Relaxed structures from a DFT study of the reaction Cl* + H* → HCl(g) (recombinative desorption) at the two atoms of one dimer (Ge-Cl and Ge-H) on otherwise H-covered Si0.5Ge0.5(001)-2×1, strained to the lattice of Si (−2.0%)

They can include metastable forms and reference structures, such as a clean host or a free molecule. Learned potentials proposed many of the starting structures, and made any amorphous part.

A slab (ClGe57H47Si55), relaxed in r2SCAN+rVV10 with the first 64 atoms held:
160
Lattice="15.3748 0 0 0 15.3748 0 0 0 25" pbc="T T F"
H 1.922 0.803 6.033
H 5.766 0.766 6
H 9.609 0.803 6.033
H 13.453 0.766 6
H 1.922 3.04 6.033
H 9.609 3.04 6.033
H 5.766 3.078 6
H 13.453 3.078 6
H 1.922 4.647 6.033
H 5.766 4.647 6.033
H 9.609 4.61 6
H 13.453 4.61 6
H 1.922 6.884 6.033
H 5.766 6.884 6.033
H 9.609 6.921 6
H 13.453 6.921 6
H 1.922 8.453 6
H 5.766 8.453 6
H 9.609 8.453 6
H 13.453 8.491 6.033
H 13.453 10.728 6.033
H 1.922 10.765 6
H 5.766 10.765 6
H 9.609 10.765 6
H 1.922 12.335 6.033
H 5.766 12.335 6.033
H 9.609 12.297 6
H 13.453 12.335 6.033
H 1.922 14.571 6.033
H 5.766 14.571 6.033
H 9.609 14.609 6
H 13.453 14.571 6.033
Si 1.922 1.922 7.018
Ge 5.766 1.922 7.018
Si 9.609 1.922 7.018
Ge 13.453 1.922 7.018
Si 1.922 5.766 7.018
Si 5.766 5.766 7.018
Ge 9.609 5.766 7.018
Ge 13.453 5.766 7.018
Ge 1.922 9.609 7.018
Ge 5.766 9.609 7.018
Ge 9.609 9.609 7.018
Si 13.453 9.609 7.018
Si 1.922 13.453 7.018
Si 5.766 13.453 7.018
Ge 9.609 13.453 7.018
Si 13.453 13.453 7.018
Si 0 1.922 8.424
Ge 3.844 1.922 8.424
Si 7.687 1.922 8.424
Ge 11.531 1.922 8.424
Ge 0 5.766 8.424
Si 3.844 5.766 8.424
Ge 7.687 5.766 8.424
Ge 11.531 5.766 8.424
Ge 0 9.609 8.424
Si 3.844 9.609 8.424
Si 7.687 9.609 8.424
Si 11.531 9.609 8.424
Ge 0 13.453 8.424
Ge 3.844 13.453 8.424
Si 7.687 13.453 8.424
Si 11.531 13.453 8.424
Si 7.683 0.002 9.783
Si 15.342 0.028 9.811
Ge 7.657 3.818 9.835
Si 11.581 3.843 9.828
Ge 15.32 3.813 9.84
Si 3.863 3.868 9.786
Ge 3.846 7.69 9.817
Ge 7.685 7.714 9.846
Ge 11.549 7.718 9.847
Si 15.369 7.688 9.82
Ge 3.85 11.501 9.835
Si 7.69 11.528 9.781
Si 11.54 11.531 9.778
Si 15.362 11.53 9.818
Ge 3.843 0 9.869
Ge 11.562 15.344 9.859
Si 1.894 7.713 11.144
Si 1.889 11.508 11.144
Si 9.614 11.534 11.105
Si 9.574 15.362 11.148
Si 1.869 0.02 11.154
Ge 1.951 3.824 11.156
Ge 9.644 3.818 11.172
Si 9.616 7.724 11.194
Si 13.492 0 11.289
Ge 5.716 3.841 11.301
Si 13.425 3.812 11.295
Ge 5.761 7.698 11.332
Ge 13.497 7.706 11.307
Ge 5.807 11.527 11.285
Ge 13.449 11.543 11.261
Ge 5.807 15.37 11.3
Si 1.927 1.898 12.513
Si 9.598 1.877 12.504
Ge 1.915 5.798 12.519
Ge 9.629 5.792 12.547
Si 1.907 9.611 12.482
Si 9.609 9.647 12.486
Ge 1.901 13.448 12.487
Si 9.586 13.439 12.453
Si 13.446 1.906 12.682
Si 13.496 9.635 12.722
Si 13.489 13.476 12.695
Ge 5.725 1.918 12.793
Ge 13.496 5.729 12.752
Ge 5.752 5.76 12.795
Ge 5.759 9.626 12.81
Ge 5.781 13.443 12.793
Ge 11.449 13.463 13.944
Ge 0.066 1.949 14.001
Si 3.683 1.903 14.045
Ge 11.448 1.917 13.998
Si 0.106 9.611 13.982
Si 3.679 9.605 14.017
Ge 11.47 9.622 13.99
Si 7.831 9.68 14.018
Si 0.067 13.421 14.01
Si 3.716 13.442 14.031
Si 7.843 13.432 14.02
Ge 7.804 1.886 14.069
Ge 7.787 5.74 14.123
Ge 11.481 5.741 14.112
Si 0.118 5.777 14.063
Ge 3.725 5.802 14.129
Si 0.643 11.515 15.237
Ge 3.084 3.807 15.347
Si 10.887 3.801 15.325
Si 0.652 3.864 15.292
Si 0.671 7.72 15.255
Si 3.074 7.755 15.314
Ge 8.428 7.76 15.296
Ge 3.083 11.526 15.287
Si 8.414 11.553 15.282
Ge 10.846 11.553 15.297
Ge 0.638 15.342 15.295
Si 8.403 15.311 15.289
Ge 3.125 15.351 15.313
Ge 10.833 15.356 15.307
Ge 8.461 3.801 15.407
Ge 10.91 7.719 15.368
H 0.089 7.761 16.63
H 0.07 11.492 16.615
H 11.484 3.735 16.69
H 0.067 3.832 16.664
H 3.597 7.821 16.709
H 3.642 11.505 16.715
H 7.838 11.553 16.657
H 11.452 11.583 16.706
H 7.837 15.283 16.669
H 11.442 15.319 16.715
H 0.054 15.358 16.715
H 3.686 15.353 16.742
H 3.645 3.76 16.775
H 7.893 3.773 16.831
H 11.451 7.803 16.8
Cl 7.566 7.863 17.309

A slab (Ge57H46Si55), relaxed in r2SCAN+rVV10 with the first 64 atoms held:
158
Lattice="15.3748 0 0 0 15.3748 0 0 0 25" pbc="T T F"
H 1.922 0.803 6.033
H 5.766 0.766 6
H 9.609 0.803 6.033
H 13.453 0.766 6
H 1.922 3.04 6.033
H 9.609 3.04 6.033
H 5.766 3.078 6
H 13.453 3.078 6
H 1.922 4.647 6.033
H 5.766 4.647 6.033
H 9.609 4.61 6
H 13.453 4.61 6
H 1.922 6.884 6.033
H 5.766 6.884 6.033
H 9.609 6.921 6
H 13.453 6.921 6
H 1.922 8.453 6
H 5.766 8.453 6
H 9.609 8.453 6
H 13.453 8.491 6.033
H 13.453 10.728 6.033
H 1.922 10.765 6
H 5.766 10.765 6
H 9.609 10.765 6
H 1.922 12.335 6.033
H 5.766 12.335 6.033
H 9.609 12.297 6
H 13.453 12.335 6.033
H 1.922 14.571 6.033
H 5.766 14.571 6.033
H 9.609 14.609 6
H 13.453 14.571 6.033
Si 1.922 1.922 7.018
Ge 5.766 1.922 7.018
Si 9.609 1.922 7.018
Ge 13.453 1.922 7.018
Si 1.922 5.766 7.018
Si 5.766 5.766 7.018
Ge 9.609 5.766 7.018
Ge 13.453 5.766 7.018
Ge 1.922 9.609 7.018
Ge 5.766 9.609 7.018
Ge 9.609 9.609 7.018
Si 13.453 9.609 7.018
Si 1.922 13.453 7.018
Si 5.766 13.453 7.018
Ge 9.609 13.453 7.018
Si 13.453 13.453 7.018
Si 0 1.922 8.424
Ge 3.844 1.922 8.424
Si 7.687 1.922 8.424
Ge 11.531 1.922 8.424
Ge 0 5.766 8.424
Si 3.844 5.766 8.424
Ge 7.687 5.766 8.424
Ge 11.531 5.766 8.424
Ge 0 9.609 8.424
Si 3.844 9.609 8.424
Si 7.687 9.609 8.424
Si 11.531 9.609 8.424
Ge 0 13.453 8.424
Ge 3.844 13.453 8.424
Si 7.687 13.453 8.424
Si 11.531 13.453 8.424
Si 7.685 0.002 9.783
Si 15.345 0.028 9.809
Ge 7.654 3.818 9.834
Si 11.576 3.845 9.832
Ge 15.312 3.814 9.842
Si 3.861 3.868 9.787
Ge 3.844 7.69 9.816
Ge 7.69 7.714 9.843
Ge 11.556 7.718 9.848
Si 15.367 7.688 9.82
Ge 3.851 11.5 9.836
Si 7.692 11.528 9.78
Si 11.544 11.531 9.777
Si 15.358 11.528 9.821
Ge 3.844 0 9.869
Ge 11.564 15.344 9.858
Si 1.893 7.712 11.143
Si 1.888 11.507 11.143
Si 9.616 11.541 11.1
Si 9.577 15.364 11.145
Si 1.871 0.019 11.154
Ge 1.947 3.822 11.154
Ge 9.633 3.82 11.176
Si 9.618 7.73 11.192
Si 13.496 -0.001 11.285
Ge 5.717 3.836 11.302
Si 13.419 3.819 11.304
Ge 5.764 7.699 11.323
Ge 13.503 7.702 11.315
Ge 5.81 11.527 11.286
Ge 13.446 11.534 11.27
Ge 5.81 15.369 11.301
Si 1.927 1.897 12.512
Si 9.603 1.876 12.503
Ge 1.913 5.796 12.516
Si 1.906 9.61 12.481
Si 9.643 9.652 12.481
Ge 1.902 13.447 12.487
Si 9.591 13.442 12.45
Ge 9.666 5.805 12.558
Si 13.449 1.904 12.677
Si 13.479 9.625 12.738
Si 13.492 13.475 12.69
Ge 5.728 1.916 12.796
Ge 13.477 5.733 12.773
Ge 5.754 5.765 12.788
Ge 5.763 9.619 12.806
Ge 5.784 13.441 12.795
Ge 11.455 13.458 13.94
Ge 0.067 1.949 14
Si 3.684 1.9 14.044
Ge 11.455 1.922 13.994
Ge 11.465 9.529 14.037
Si 0.103 9.608 13.98
Si 3.681 9.605 14.013
Si 7.84 9.68 14.012
Si 0.068 13.419 14.009
Si 3.717 13.441 14.029
Si 7.85 13.426 14.019
Ge 7.81 1.878 14.069
Si 0.115 5.777 14.06
Ge 3.727 5.798 14.123
Ge 7.773 5.73 14.15
Ge 11.48 5.837 14.172
Ge 8.8 7.736 14.993
Si 0.642 11.511 15.235
Ge 3.084 3.804 15.344
Si 10.926 3.828 15.304
Si 0.653 3.865 15.291
Si 0.673 7.718 15.254
Si 3.075 7.753 15.306
Ge 3.082 11.525 15.283
Si 8.451 11.548 15.272
Ge 10.884 11.525 15.274
Ge 0.638 15.341 15.293
Ge 3.125 15.349 15.313
Si 8.413 15.304 15.291
Ge 10.843 15.355 15.303
Ge 8.502 3.785 15.399
Ge 11.166 7.741 15.76
H 0.101 7.758 16.633
H 0.074 11.492 16.615
H 7.866 11.536 16.644
H 11.492 3.728 16.682
H 0.072 3.832 16.665
H 3.604 7.818 16.7
H 3.641 11.503 16.713
H 11.456 11.589 16.698
H 7.847 15.278 16.671
H 11.449 15.319 16.713
H 0.057 15.356 16.715
H 3.687 15.351 16.741
H 3.648 3.761 16.772
H 7.922 3.774 16.821

A slab (Ge57H46Si55), relaxed in r2SCAN+rVV10 with the first 64 atoms held:
158
Lattice="15.3748 0 0 0 15.3748 0 0 0 25" pbc="T T F"
H 1.922 0.803 6.033
H 5.766 0.766 6
H 9.609 0.803 6.033
H 13.453 0.766 6
H 1.922 3.04 6.033
H 9.609 3.04 6.033
H 5.766 3.078 6
H 13.453 3.078 6
H 1.922 4.647 6.033
H 5.766 4.647 6.033
H 9.609 4.61 6
H 13.453 4.61 6
H 1.922 6.884 6.033
H 5.766 6.884 6.033
H 9.609 6.921 6
H 13.453 6.921 6
H 1.922 8.453 6
H 5.766 8.453 6
H 9.609 8.453 6
H 13.453 8.491 6.033
H 13.453 10.728 6.033
H 1.922 10.765 6
H 5.766 10.765 6
H 9.609 10.765 6
H 1.922 12.335 6.033
H 5.766 12.335 6.033
H 9.609 12.297 6
H 13.453 12.335 6.033
H 1.922 14.571 6.033
H 5.766 14.571 6.033
H 9.609 14.609 6
H 13.453 14.571 6.033
Si 1.922 1.922 7.018
Ge 5.766 1.922 7.018
Si 9.609 1.922 7.018
Ge 13.453 1.922 7.018
Si 1.922 5.766 7.018
Si 5.766 5.766 7.018
Ge 9.609 5.766 7.018
Ge 13.453 5.766 7.018
Ge 1.922 9.609 7.018
Ge 5.766 9.609 7.018
Ge 9.609 9.609 7.018
Si 13.453 9.609 7.018
Si 1.922 13.453 7.018
Si 5.766 13.453 7.018
Ge 9.609 13.453 7.018
Si 13.453 13.453 7.018
Si 0 1.922 8.424
Ge 3.844 1.922 8.424
Si 7.687 1.922 8.424
Ge 11.531 1.922 8.424
Ge 0 5.766 8.424
Si 3.844 5.766 8.424
Ge 7.687 5.766 8.424
Ge 11.531 5.766 8.424
Ge 0 9.609 8.424
Si 3.844 9.609 8.424
Si 7.687 9.609 8.424
Si 11.531 9.609 8.424
Ge 0 13.453 8.424
Ge 3.844 13.453 8.424
Si 7.687 13.453 8.424
Si 11.531 13.453 8.424
Si 7.68 0.001 9.782
Si 15.34 0.028 9.812
Ge 7.661 3.82 9.839
Si 11.584 3.843 9.827
Ge 15.324 3.813 9.84
Si 3.872 3.87 9.789
Ge 3.85 7.69 9.817
Ge 7.678 7.714 9.849
Ge 11.544 7.718 9.843
Si 15.373 7.688 9.818
Ge 3.857 11.498 9.839
Si 7.686 11.53 9.778
Si 11.537 11.531 9.778
Si 15.363 11.529 9.818
Ge 3.84 0 9.867
Ge 11.559 15.344 9.859
Si 1.896 7.713 11.142
Si 1.891 11.507 11.142
Si 9.607 11.54 11.099
Si 9.571 15.364 11.146
Si 1.867 0.019 11.153
Ge 1.955 3.822 11.155
Ge 9.654 3.819 11.175
Si 9.615 7.731 11.193
Si 13.488 -0.001 11.29
Si 13.427 3.806 11.293
Ge 5.723 3.851 11.313
Ge 5.755 7.697 11.343
Ge 13.494 7.706 11.295
Ge 5.812 11.514 11.296
Ge 13.447 11.544 11.258
Ge 5.802 15.369 11.296
Si 1.926 1.897 12.512
Si 9.594 1.876 12.504
Ge 1.916 5.797 12.516
Si 1.907 9.61 12.48
Si 9.565 9.654 12.481
Ge 1.899 13.447 12.486
Si 9.579 13.441 12.45
Ge 9.587 5.804 12.558
Si 13.442 1.903 12.685
Ge 13.503 5.734 12.739
Si 13.499 9.628 12.712
Si 13.486 13.473 12.697
Ge 5.723 1.916 12.788
Ge 5.779 5.767 12.82
Ge 5.787 9.617 12.836
Ge 5.777 13.442 12.787
Ge 11.442 13.453 13.943
Ge 0.064 1.947 14
Si 3.683 1.902 14.043
Ge 11.442 1.907 13.999
Si 0.104 9.61 13.98
Si 3.684 9.602 14.01
Ge 11.466 9.64 13.967
Si 0.065 13.419 14.009
Si 3.714 13.441 14.028
Si 7.836 13.427 14.016
Ge 7.797 1.893 14.066
Ge 11.502 5.703 14.127
Si 0.118 5.775 14.062
Ge 3.729 5.803 14.122
Si 7.848 9.567 14.083
Ge 7.796 5.865 14.194
Ge 10.483 7.693 14.994
Si 0.641 11.514 15.235
Ge 3.084 3.809 15.342
Si 10.843 3.779 15.327
Si 0.651 3.861 15.291
Si 0.665 7.719 15.253
Si 3.067 7.754 15.306
Ge 3.082 11.521 15.281
Si 8.377 11.522 15.254
Ge 10.808 11.549 15.293
Ge 0.637 15.34 15.294
Ge 3.124 15.349 15.311
Si 8.393 15.31 15.284
Ge 10.824 15.346 15.308
Ge 8.417 3.835 15.382
Ge 8.125 7.792 15.755
H 0.082 7.759 16.627
H 0.069 11.49 16.613
H 7.835 11.554 16.645
H 11.455 3.729 16.686
H 0.065 3.833 16.663
H 3.588 7.82 16.703
H 3.636 11.504 16.712
H 11.435 11.554 16.693
H 7.83 15.284 16.666
H 11.433 15.313 16.716
H 0.053 15.356 16.715
H 3.683 15.351 16.74
H 3.64 3.76 16.772
H 7.892 3.762 16.824
